Relaxed surfaces of Zn7Ag11Pd2 (P4/mmm)

Miller indices refer to the conventional cell with roughly a = 4.1 Å, c = 18.3 Å. A slab's termination, or an adsorbate's site, needn't be the most stable one. Unless it was free, the lattice is the bulk crystal's, which may come from another functional.

A (001) slab (11 Ag, 2 Pd and 7 Zn atoms), relaxed in PBEsol with the first 8 atoms held:
20
Lattice="4.0217 0 0 0 4.0217 0 0 0 31.4292" pbc="T T F"
Zn 0 0 12.433
Zn 2.011 2.011 12.444
Ag 2.011 0 14.311
Ag 0 2.011 14.311
Zn 0 0 16.298
Ag 2.011 2.011 16.31
Ag 2.011 0 18.283
Ag 0 2.011 18.283
Ag 2.011 0 7.231
Ag 0 2.011 7.231
Zn 0 0 9.043
Zn 2.011 2.011 9.051
Pd 2.011 0 10.75
Pd 0 2.011 10.75
Zn 0 0 20.261
Ag 2.011 2.011 20.273
Ag 2.011 0 22.259
Ag 0 2.011 22.259
Zn 0 0 24.133
Ag 2.011 2.011 24.264

A (001) slab (11 Ag, 2 Pd and 7 Zn atoms), relaxed in PBEsol with the first 8 atoms held:
20
Lattice="4.0217 0 0 0 4.0217 0 0 0 31.4357" pbc="T T F"
Ag 2.011 0 13.153
Ag 0 2.011 13.153
Zn 0 0 15.031
Zn 2.011 2.011 15.02
Pd 2.011 0 16.708
Pd 0 2.011 16.708
Zn 0 0 18.386
Zn 2.011 2.011 18.397
Ag 2.011 2.011 7.156
Zn 0 0 7.286
Ag 2.011 0 9.16
Ag 0 2.011 9.16
Ag 2.011 2.011 11.139
Zn 0 0 11.158
Ag 2.011 0 20.274
Ag 0 2.011 20.274
Zn 0 0 22.297
Ag 2.011 2.011 22.267
Ag 2.011 0 24.205
Ag 0 2.011 24.205

A (115) slab (55 Ag, 10 Pd and 35 Zn atoms), relaxed in PBEsol:
100
Lattice="5.6876 0 0 2.8438 23.7446 0 0 0 23.8068" pbc="T T F"
Zn 2.842 7.276 7.038
Zn 5.687 7.278 7.058
Ag 1.422 9.611 7.186
Ag 4.265 9.611 7.186
Ag 2.844 12.033 7.263
Zn 5.689 12.045 7.289
Ag 4.28 14.497 7.32
Ag 7.096 14.497 7.321
Zn 2.844 2.972 7.388
Zn 5.687 2.976 7.384
Zn 2.847 16.937 7.4
Ag 5.688 16.925 7.373
Ag 4.251 19.397 7.419
Ag 7.125 19.398 7.418
Ag 2.845 21.848 7.431
Ag 1.429 0.614 7.502
Ag 4.258 0.612 7.501
Pd 1.422 5.179 7.481
Pd 4.264 5.18 7.481
Zn 5.689 21.845 7.483
Ag 1.419 7.88 9.449
Ag 4.266 7.879 9.449
Zn 2.842 10.322 9.52
Ag 5.686 10.335 9.542
Pd 1.419 3.328 9.607
Pd 4.268 3.328 9.607
Zn 2.843 5.555 9.566
Zn 5.687 5.55 9.562
Ag 4.258 12.785 9.594
Ag 7.119 12.784 9.595
Ag 2.844 15.232 9.644
Zn 5.688 15.227 9.641
Ag 4.27 17.683 9.705
Ag 7.108 17.683 9.704
Zn 2.843 20.124 9.718
Ag 5.688 20.11 9.73
Zn 5.687 1.148 9.759
Zn 2.844 1.16 9.766
Ag 4.265 22.581 9.778
Ag 7.112 22.581 9.778
Zn 2.844 3.841 11.744
Zn 5.687 3.853 11.757
Ag 1.425 6.196 11.774
Ag 4.262 6.198 11.775
Ag 2.843 8.646 11.784
Zn 5.687 8.631 11.787
Pd 1.422 1.655 11.903
Pd 4.266 1.655 11.903
Ag 1.421 11.084 11.851
Ag 4.266 11.084 11.85
Zn 2.844 13.527 11.903
Ag 5.688 13.527 11.903
Ag 4.267 15.969 11.956
Ag 7.109 15.97 11.957
Ag 2.845 18.408 12.023
Zn 5.688 18.423 12.019
Ag 4.263 20.858 12.033
Ag 7.113 20.856 12.031
Zn 5.688 23.201 12.05
Zn 2.844 23.212 12.062
Zn 5.688 2.15 14.041
Zn 2.844 2.161 14.047
Ag 1.423 4.473 14.029
Ag 4.263 4.473 14.029
Zn 2.844 6.929 14.089
Ag 5.687 6.944 14.077
Ag 1.418 9.37 14.102
Ag 4.267 9.371 14.103
Ag 2.843 11.822 14.163
Zn 5.687 11.827 14.165
Ag 4.257 14.27 14.212
Ag 7.117 14.269 14.213
Zn 2.845 21.499 14.24
Zn 5.688 21.504 14.244
Pd 4.269 23.726 14.2
Pd 7.107 23.726 14.2
Zn 2.845 16.731 14.287
Ag 5.689 16.719 14.265
Ag 4.269 19.174 14.357
Ag 7.109 19.175 14.358
Ag 1.415 2.696 16.304
Ag 4.274 2.697 16.305
Zn 5.687 5.209 16.324
Pd 4.265 21.875 16.326
Pd 7.112 21.874 16.326
Zn 2.845 0.334 16.423
Zn 5.688 0.337 16.419
Ag 2.843 5.206 16.375
Ag 1.437 7.657 16.388
Ag 4.251 7.656 16.389
Zn 2.841 10.117 16.407
Ag 5.687 10.129 16.433
Ag 4.28 12.557 16.485
Ag 7.095 12.557 16.487
Ag 2.844 15.021 16.544
Zn 5.686 15.009 16.518
Ag 4.266 17.443 16.621
Ag 7.11 17.443 16.621
Zn 5.688 19.776 16.749
Zn 2.845 19.778 16.769

A (113) slab (44 Ag, 8 Pd and 28 Zn atoms), relaxed in PBEsol:
80
Lattice="5.6876 0 0 2.8438 20.8425 0 0 0 24.4624" pbc="T T F"
Ag 4.246 11.311 7.282
Ag 7.126 11.311 7.282
Zn 2.841 9.053 7.503
Zn 5.687 9.056 7.527
Ag 2.84 1.224 7.555
Zn 5.683 1.168 7.613
Ag 4.277 19.688 7.895
Ag 7.089 19.687 7.896
Ag 2.841 17.327 8.393
Zn 5.682 17.336 8.404
Pd 1.425 7.168 8.46
Pd 4.258 7.169 8.46
Zn 2.843 5.011 8.766
Zn 5.684 5.035 8.771
Ag 4.257 14.974 8.794
Ag 7.109 14.974 8.791
Zn 2.842 12.657 9.206
Ag 5.686 12.593 9.287
Ag 1.406 2.781 9.353
Ag 4.275 2.781 9.353
Ag 1.412 10.112 9.81
Ag 4.271 10.113 9.809
Ag 5.685 0.14 10.003
Zn 2.843 0.162 9.991
Zn 2.843 7.898 10.447
Zn 5.686 7.887 10.446
Ag 4.263 18.61 10.504
Ag 7.111 18.608 10.504
Pd 1.422 5.712 10.906
Pd 4.266 5.712 10.906
Zn 2.844 16.181 10.927
Ag 5.687 16.189 10.952
Ag 4.272 13.798 11.405
Ag 7.106 13.799 11.403
Zn 5.688 3.644 11.561
Zn 2.843 3.656 11.567
Ag 2.843 11.41 11.837
Zn 5.688 11.384 11.849
Ag 1.435 1.378 11.983
Ag 4.252 1.379 11.984
Ag 1.435 8.988 12.479
Ag 4.253 8.989 12.479
Zn 2.844 19.825 12.613
Ag 5.688 19.799 12.626
Zn 2.844 6.71 12.896
Zn 5.687 6.722 12.901
Ag 4.259 17.411 13.057
Ag 7.113 17.409 13.059
Ag 2.844 15.019 13.51
Zn 5.688 15.028 13.535
Pd 1.422 4.654 13.557
Pd 4.266 4.654 13.557
Zn 2.845 2.468 14.015
Zn 5.689 2.479 14.016
Ag 4.268 12.599 13.959
Ag 7.108 12.601 13.958
Zn 2.844 10.204 14.471
Ag 5.69 10.226 14.46
Ag 1.417 0.253 14.653
Ag 4.276 0.254 14.653
Ag 1.413 7.585 15.11
Ag 4.282 7.586 15.11
Ag 2.845 18.615 15.175
Zn 5.689 18.552 15.257
Zn 5.691 5.331 15.691
Zn 2.845 5.355 15.696
Ag 4.274 16.235 15.668
Ag 7.11 16.235 15.671
Pd 1.429 3.197 16.003
Pd 4.262 3.198 16.002
Zn 2.85 13.873 16.058
Ag 5.691 13.881 16.069
Ag 4.254 11.521 16.568
Ag 7.13 11.521 16.566
Zn 5.692 9.198 16.849
Zn 5.688 1.31 16.935
Ag 2.848 9.142 16.907
Zn 2.846 1.313 16.96
Ag 4.285 19.897 17.18
Ag 7.093 19.898 17.18
